Relaxed structures from a DFT study of an O vacancy in a stack of amorphous SiO2 between TaN(001) electrodes with 4.0 more O per nm²

They can include metastable forms and reference structures, such as a clean host or a free molecule. Learned potentials proposed many of the starting structures, and made any amorphous part.

A periodic cell (N65O103Si47Ta65), relaxed in HSE06:
280
Lattice="11.2093 0 0 0 11.2093 0 0.1542 0.5646 28.8184" pbc="T T T"
Ta 3.788 3.674 0.031
N 11.193 0.712 0.15
N 8.581 2.328 0.073
Ta 10.722 2.906 0.116
N 1.681 3.236 0.144
N 5.992 4.136 0.096
Ta 1.251 5.486 0.069
N 3.375 5.93 0.144
N 7.693 6.773 0.113
Ta 9.886 7.228 0.078
N 0.878 7.611 0.091
Ta 7.212 8.903 0.15
N 6.886 11.095 0.062
N 10.271 5.03 0.208
Ta 9.098 0.166 0.273
Ta 2.22 1.023 0.257
N 8.153 4.676 1.636
Ta 5.166 8.567 2.039
N 6.398 1.988 2.142
N 4.012 3.871 2.139
Ta 2.557 10.272 2.112
Ta 4.143 1.651 2.171
N 1.096 5.273 2.182
N 5.508 6.339 2.16
N 3.025 8.095 2.225
Ta 9.55 9.451 2.153
N 8.823 0.421 2.301
Ta 11.032 0.591 2.325
Ta 8.534 2.625 2.31
N 10.797 2.836 2.257
Ta 1.876 3.228 2.287
Ta 6.182 4.205 2.321
Ta 3.228 5.928 2.276
N 9.909 7.227 2.254
Ta 0.968 7.475 2.298
N 7.414 8.788 2.26
N 0.512 9.7 2.3
N 4.651 10.726 2.291
Ta 6.769 10.883 2.267
N 1.959 1.114 2.408
Ta 10.142 4.974 2.359
Ta 7.739 6.627 2.352
N 4.419 1.526 4.347
Ta 6.49 2.194 4.312
Ta 10.6 2.959 4.333
Ta 3.782 3.647 4.291
Ta 1.323 5.569 4.304
Ta 5.699 6.326 4.311
N 5.039 8.406 4.273
Ta 9.138 0.197 4.427
N 0.052 0.895 4.445
Ta 9.795 7.023 4.374
N 0.679 7.71 4.434
N 9.397 9.22 4.39
N 2.543 10.231 4.362
N 6.915 11.198 4.372
N 8.587 2.384 4.536
N 1.573 3.39 4.49
Ta 8.151 4.626 4.463
N 3.537 5.844 4.468
Ta 7.187 8.958 4.47
Ta 4.758 10.563 4.531
Ta 2.225 1.273 4.612
N 5.927 4.232 4.575
N 7.72 6.805 4.631
Ta 2.912 7.991 4.578
Ta 0.307 9.887 4.553
N 10.378 5.021 4.68
Ta 4.102 1.654 6.533
N 6.307 1.92 6.488
Ta 5.317 8.628 6.513
Ta 6.756 10.953 6.517
N 8.898 0.406 6.56
Ta 11.133 0.577 6.577
N 3.866 3.838 6.58
N 8.229 4.589 6.629
Ta 3.293 6.011 6.628
N 9.986 7.181 6.647
Ta 1.022 7.55 6.58
Ta 9.477 9.485 6.632
Ta 2.453 10.124 6.577
N 2.01 1.021 6.744
Ta 1.816 3.19 6.65
N 1.282 5.383 6.693
N 5.581 6.37 6.689
N 3.179 8.137 6.715
N 7.475 8.796 6.651
N 4.572 10.716 6.688
Ta 8.45 2.494 6.768
N 10.766 2.811 6.761
Ta 6.001 4.144 6.81
N 0.395 9.609 6.752
Ta 10.435 4.976 6.948
Ta 7.82 6.659 6.877
Ta 6.525 2.201 8.629
N 6.835 11.135 8.646
N 4.302 1.646 8.665
N 5.165 8.526 8.693
N 2.506 10.223 8.727
N 11.19 0.724 8.776
Ta 8.255 4.674 8.798
N 3.425 5.894 8.753
Ta 9.853 7.137 8.788
N 0.887 7.574 8.753
Ta 2.938 8.091 8.831
N 9.434 9.244 8.813
Ta 4.789 10.61 8.796
Ta 9.063 11.371 8.751
Ta 2.182 1.247 8.873
N 8.681 2.468 8.89
N 1.783 3.314 8.862
Ta 4.088 3.84 8.891
Ta 7.276 8.927 8.87
Ta 0.315 9.83 8.922
Ta 5.634 6.39 8.96
Ta 10.758 2.971 9.054
N 6.188 4.32 9.063
Ta 1.17 5.355 9.066
N 7.729 6.819 9.111
N 10.268 5.079 9.272
O 8.706 11.373 10.606
O 3.181 8.309 10.685
O 7.054 9.044 10.746
O 4.644 10.87 10.687
O 2.461 1.117 10.758
O 4.227 3.703 10.814
O 5.219 6.679 10.827
O 0.199 9.535 10.804
O 10.979 2.485 10.996
O 1.455 5.502 11.022
O 9.517 7.703 11.428
Si 3.677 0.539 11.652
Si 4.214 7.605 11.713
O 6.746 3.217 11.78
O 9.155 3.924 11.791
Si 5.128 3.178 12.036
Si 10.484 8.974 11.989
O 7.555 5.775 12.209
Si 8.545 11.246 12.186
O 4.587 1.686 12.349
Si 10.056 2.666 12.301
Si 6.615 9.213 12.291
Si 2.003 5.681 12.535
O 5.09 8.718 12.524
Si 7.787 4.209 12.597
Si 8.493 7.029 12.599
O 9.01 1.471 12.712
O 3.226 6.759 12.659
O 9.592 10.116 12.662
O 7.063 10.74 12.673
O 3.007 10.799 12.771
O 7.541 8.195 13.151
O 0.13 8.388 13.206
O 5.166 4.166 13.308
O 2.649 4.387 13.26
O 0.846 5.997 13.616
O 9.503 6.549 13.746
O 10.532 3.03 13.838
Si 10.996 7.076 14.093
O 8.121 3.965 14.18
Si 3.908 4.483 14.263
Si 2.537 10.855 14.282
O 1.089 0.391 14.639
Si 9.37 3.217 14.983
O 4.359 5.782 15.125
O 2.031 9.494 15.087
O 3.696 0.303 15.21
O 3.705 3.272 15.297
O 8.706 1.867 15.624
O 10.95 7.376 15.664
O 6.136 2.323 15.884
Si 0.949 10.499 15.871
O 10.681 9.929 16.179
O 10.011 3.978 16.293
Si 4.754 2.912 16.463
Si 7.417 1.61 16.554
Si 4.783 5.809 16.702
Si 10.244 8.414 16.686
O 7.017 11.255 16.709
Si 3.456 0.339 16.828
O 8.645 8.079 16.825
O 6.062 6.815 16.896
O 1.877 11.143 17.092
O 5.182 4.301 17.191
O 3.969 1.803 17.343
O 3.372 6.098 17.462
O 4.481 10.5 17.504
Si 7.233 7.717 17.628
O 0.997 4.542 17.715
Si 10.73 3.77 17.759
Si 6.058 10.591 17.855
O 10.835 2.138 18.049
O 11.097 8.333 18.036
O 7.658 2.21 18.068
O 6.56 9.098 18.063
Si 2.256 5.375 18.397
O 7.634 6.958 18.972
O 1.894 1.954 19.118
O 1.647 6.619 19.225
O 6.241 11.523 19.17
Si 0.407 1.387 19.279
O 3.061 4.317 19.328
Si 0.291 7.477 19.332
O 10.292 6.426 19.416
Si 7.257 1.542 19.494
O 0.476 10.993 19.522
Si 9.901 4.897 19.766
Si 2.778 2.903 20.052
O 8.589 0.94 20.193
O 4.077 1.992 20.305
O 6.508 2.577 20.52
O 8.408 5.09 20.452
Si 7.943 6.651 20.52
O 0.455 8.531 20.525
O 11.015 1.935 20.685
Si 0.457 10.094 20.895
O 10.883 4.492 20.991
O 7.796 9.891 21.117
Si 5.249 1.994 21.4
O 1.94 3.232 21.409
O 6.711 7.351 21.425
O 9.017 7.59 21.381
Si 8.806 11.125 21.431
Si 0.331 3.16 21.587
O 10.293 10.532 21.636
O 1.74 10.275 21.893
Si 7.779 8.509 21.959
O 5.968 0.734 22.139
O 4.402 2.546 22.688
O 8.446 0.658 22.835
O 11.076 2.914 23.101
Si 6.972 0.936 23.413
Si 2.328 10.155 23.411
O 7.752 9.063 23.472
O 3.601 11.186 23.572
Si 3.672 1.603 23.816
O 2.1 1.838 23.873
O 2.845 8.699 23.935
O 6.899 2.397 24.123
Si 0.71 2.418 24.379
O 1.066 10.419 24.371
O 6.485 11.141 24.548
O 8.812 7.488 24.916
Si 8.489 9.063 24.917
O 9.727 10.1 25.015
O 5.662 4.503 25.068
O 3.897 6.546 25.057
O 5.138 8.909 25.092
O 11.058 1.302 25.2
O 4.476 2.053 25.155
O 1.238 3.725 25.169
O 10.617 5.615 25.231
Si 3.712 8.158 25.199
Si 5.875 2.904 25.289
Si 11.124 10.876 25.375
Si 5.983 10.134 25.681
Si 4.788 5.536 25.964
Si 9.507 6.519 25.962
Si 0.433 4.728 26.106
O 7.44 9.458 26.161
O 8.488 5.511 26.719
O 3.12 8.487 26.7
O 6.503 2.644 26.78
O 5.208 10.948 26.814
O 5.673 6.527 26.914
O 0.317 10.523 26.891
O 3.96 4.545 26.953
O 1.313 5.746 26.99
O 10.146 7.558 27.023
O 10.829 3.681 27.055
Ta 8.236 4.912 28.505
Ta 3.223 8.683 28.603
N 5.349 8.912 28.584
Ta 6.518 2.564 28.7
N 9.482 9.87 28.742
N 2.699 10.708 28.705
N 4.453 2.063 28.772
Ta 5.786 6.896 28.79
Ta 0.43 10.252 28.809
Ta 4.916 11.007 28.757

A periodic cell (N65O104Si47Ta65), relaxed in HSE06:
281
Lattice="11.2093 0 0 0 11.2093 0 0.1542 0.5646 28.8184" pbc="T T T"
Ta 3.785 3.688 0.014
Ta 1.243 5.484 0.038
Ta 0.289 9.685 0.003
N 11.192 0.715 0.129
N 8.588 2.338 0.07
Ta 10.731 2.916 0.095
N 1.683 3.241 0.118
N 5.987 4.155 0.093
N 3.368 5.944 0.135
N 7.692 6.788 0.114
Ta 9.882 7.242 0.078
N 0.879 7.607 0.084
Ta 7.207 8.917 0.134
N 6.884 11.109 0.058
Ta 2.213 1.028 0.25
N 10.265 5.04 0.194
Ta 9.098 0.178 0.266
N 8.15 4.686 1.631
Ta 5.167 8.575 2.038
N 6.396 1.996 2.138
N 4.009 3.878 2.124
Ta 2.554 10.275 2.111
Ta 4.138 1.662 2.167
N 10.797 2.84 2.241
N 1.096 5.277 2.158
N 5.506 6.348 2.159
N 3.023 8.1 2.222
Ta 9.547 9.459 2.151
N 8.82 0.428 2.291
Ta 11.03 0.598 2.312
Ta 8.534 2.633 2.303
Ta 1.873 3.233 2.27
Ta 6.178 4.214 2.315
Ta 10.143 4.978 2.346
Ta 3.225 5.934 2.266
Ta 7.738 6.636 2.346
N 9.908 7.233 2.25
Ta 0.966 7.476 2.293
N 7.414 8.796 2.254
N 0.51 9.704 2.305
N 4.649 10.734 2.289
Ta 6.766 10.888 2.262
N 1.956 1.117 2.398
N 4.416 1.527 4.341
Ta 6.486 2.196 4.307
Ta 10.599 2.958 4.323
Ta 3.78 3.648 4.279
Ta 1.32 5.568 4.29
Ta 5.693 6.325 4.306
N 5.036 8.407 4.27
Ta 9.136 0.197 4.415
N 0.049 0.894 4.431
Ta 9.789 7.023 4.364
N 0.675 7.707 4.429
N 9.394 9.22 4.388
N 2.543 10.23 4.36
N 6.914 11.2 4.365
N 8.585 2.385 4.525
N 1.573 3.39 4.474
Ta 8.149 4.629 4.452
N 3.533 5.843 4.457
Ta 7.183 8.96 4.465
Ta 0.305 9.883 4.549
Ta 4.758 10.564 4.524
Ta 2.222 1.271 4.602
N 5.925 4.232 4.569
N 7.713 6.807 4.625
Ta 2.908 7.99 4.572
N 10.374 5.021 4.665
N 8.893 0.401 6.544
Ta 4.098 1.647 6.524
N 6.301 1.916 6.483
Ta 5.308 8.623 6.51
Ta 6.747 10.949 6.509
Ta 11.126 0.562 6.562
Ta 1.817 3.188 6.638
N 3.862 3.835 6.568
N 8.216 4.585 6.617
Ta 3.287 6.009 6.618
N 9.98 7.173 6.64
Ta 1.016 7.541 6.574
N 7.463 8.79 6.647
Ta 9.466 9.476 6.626
Ta 2.432 10.129 6.573
N 2.001 1.022 6.733
N 10.758 2.802 6.735
N 1.275 5.378 6.683
N 5.574 6.366 6.683
N 3.168 8.139 6.707
N 4.559 10.708 6.684
Ta 8.442 2.493 6.753
Ta 5.991 4.14 6.802
N 0.38 9.596 6.755
Ta 10.425 4.967 6.932
Ta 7.815 6.653 6.869
Ta 6.514 2.197 8.623
N 6.822 11.126 8.639
N 4.296 1.641 8.661
N 3.416 5.891 8.744
N 0.88 7.561 8.748
N 5.159 8.517 8.687
N 2.495 10.218 8.724
Ta 9.047 11.357 8.735
N 11.178 0.704 8.753
N 1.777 3.308 8.847
Ta 8.262 4.662 8.79
Ta 9.843 7.134 8.775
Ta 2.934 8.082 8.821
N 9.429 9.233 8.808
Ta 4.776 10.604 8.794
Ta 2.184 1.244 8.862
N 8.669 2.45 8.876
Ta 4.075 3.834 8.882
Ta 7.27 8.919 8.864
Ta 0.314 9.817 8.924
Ta 10.747 2.954 9.006
Ta 5.625 6.369 8.954
N 6.186 4.309 9.055
Ta 1.165 5.341 9.06
N 7.719 6.806 9.1
N 10.273 5.073 9.254
O 8.694 11.336 10.589
O 2.443 1.113 10.749
O 3.165 8.29 10.679
O 7.04 9.026 10.74
O 4.62 10.861 10.686
O 4.208 3.7 10.808
O 5.208 6.664 10.82
O 0.185 9.518 10.808
O 10.969 2.444 10.938
O 1.468 5.465 11.012
O 9.505 7.691 11.436
Si 3.651 0.529 11.651
O 9.135 3.896 11.721
Si 4.199 7.587 11.705
O 6.721 3.2 11.76
Si 5.105 3.169 12.031
Si 10.468 8.962 11.997
Si 10.034 2.631 12.224
O 7.551 5.754 12.196
Si 8.519 11.223 12.167
O 4.559 1.679 12.347
Si 6.595 9.192 12.284
Si 2.001 5.654 12.531
O 5.068 8.704 12.516
Si 7.783 4.182 12.558
Si 8.478 7.013 12.599
O 8.964 1.464 12.663
O 3.219 6.738 12.657
O 9.575 10.11 12.663
O 7.041 10.72 12.662
O 2.963 10.791 12.764
O 7.517 8.174 13.146
O 0.102 8.38 13.227
O 5.157 4.154 13.307
O 2.643 4.378 13.293
O 0.816 5.975 13.575
O 10.552 2.969 13.743
O 9.479 6.536 13.755
O 8.149 3.921 14.13
Si 10.979 7.048 14.089
Si 3.913 4.461 14.284
Si 2.52 10.805 14.284
O 1.073 0.318 14.692
Si 9.403 3.151 14.899
O 2.044 9.424 15.079
O 4.38 5.741 15.171
O 3.698 11.451 15.197
O 3.712 3.231 15.3
O 8.721 1.831 15.583
O 10.965 7.3 15.669
O 6.146 2.27 15.836
Si 0.975 10.406 15.911
O 10.137 3.903 16.15
O 10.728 9.818 16.281
Si 4.773 2.848 16.449
Si 7.431 1.569 16.515
Si 10.27 8.292 16.741
O 7.052 11.208 16.685
Si 4.805 5.742 16.751
Si 3.496 11.47 16.819
O 8.672 7.958 16.887
O 6.088 6.735 16.989
O 1.93 11.04 17.114
O 5.195 4.223 17.206
O 4.008 1.726 17.328
O 3.397 6.037 17.518
O 4.535 10.425 17.477
Si 10.832 3.633 17.596
O 1.043 4.468 17.7
Si 7.26 7.648 17.706
Si 6.106 10.547 17.843
O 10.978 2.009 17.854
O 7.647 2.178 18.024
O 11.094 8.127 18.095
O 6.618 9.061 18.079
Si 2.277 5.294 18.431
O 9.842 4.137 18.784
O 1.954 1.879 19.086
O 7.642 6.949 19.096
Si 0.458 1.33 19.171
O 6.268 11.492 19.15
O 1.645 6.499 19.299
O 3.083 4.238 19.364
Si 7.255 1.541 19.463
Si 0.328 7.408 19.454
O 0.5 10.948 19.481
O 10.319 6.447 19.804
Si 2.79 2.816 20.069
O 8.589 0.985 20.194
Si 9.802 4.979 20.157
O 4.076 1.897 20.354
O 10.996 1.954 20.509
O 6.487 2.574 20.482
O 0.555 8.543 20.558
Si 7.858 6.761 20.681
O 8.313 5.205 20.789
Si 0.487 10.112 20.889
O 7.759 9.998 21.178
O 10.781 4.409 21.288
Si 5.268 1.997 21.421
O 1.909 3.134 21.402
Si 8.827 11.19 21.439
O 6.614 7.511 21.51
O 8.932 7.71 21.524
Si 0.305 3.021 21.589
O 10.307 10.559 21.598
O 1.758 10.348 21.892
Si 7.699 8.647 22.053
O 6.017 0.783 22.201
O 4.416 2.587 22.694
O 8.506 0.722 22.857
O 11.086 2.557 23.059
Si 2.345 10.205 23.409
Si 7.039 1.006 23.455
O 7.691 9.194 23.562
O 3.63 11.225 23.564
Si 3.724 1.637 23.844
O 2.863 8.748 23.93
O 2.169 1.866 24.036
O 6.975 2.483 24.128
Si 0.712 2.363 24.413
O 1.063 10.454 24.352
O 6.546 11.253 24.632
O 8.725 7.539 24.945
O 1.106 3.794 25.042
O 3.935 6.598 25.039
Si 8.463 9.124 24.985
O 5.696 4.554 25.074
O 5.153 8.99 25.087
O 9.732 10.12 25.068
O 4.563 2.082 25.159
O 10.551 5.674 25.216
Si 3.739 8.209 25.19
O 11.099 1.295 25.328
Si 5.938 2.961 25.295
Si 11.152 10.863 25.413
Si 5.982 10.212 25.709
Si 4.804 5.58 25.959
Si 9.447 6.561 25.967
Si 0.371 4.764 26.062
O 7.424 9.526 26.243
O 8.45 5.533 26.721
O 3.135 8.513 26.692
O 6.548 2.688 26.788
O 5.165 11.001 26.827
O 3.966 4.583 26.936
O 5.679 6.568 26.915
O 0.371 10.454 26.902
O 10.813 3.703 27.033
O 1.285 5.75 26.956
O 10.113 7.59 27.018
Ta 8.229 4.916 28.504
Ta 3.224 8.694 28.597
N 5.342 8.933 28.584
Ta 6.525 2.579 28.706
N 9.486 9.885 28.744
N 2.697 10.714 28.707
N 4.45 2.082 28.769
Ta 5.789 6.914 28.794
Ta 4.907 11.029 28.769
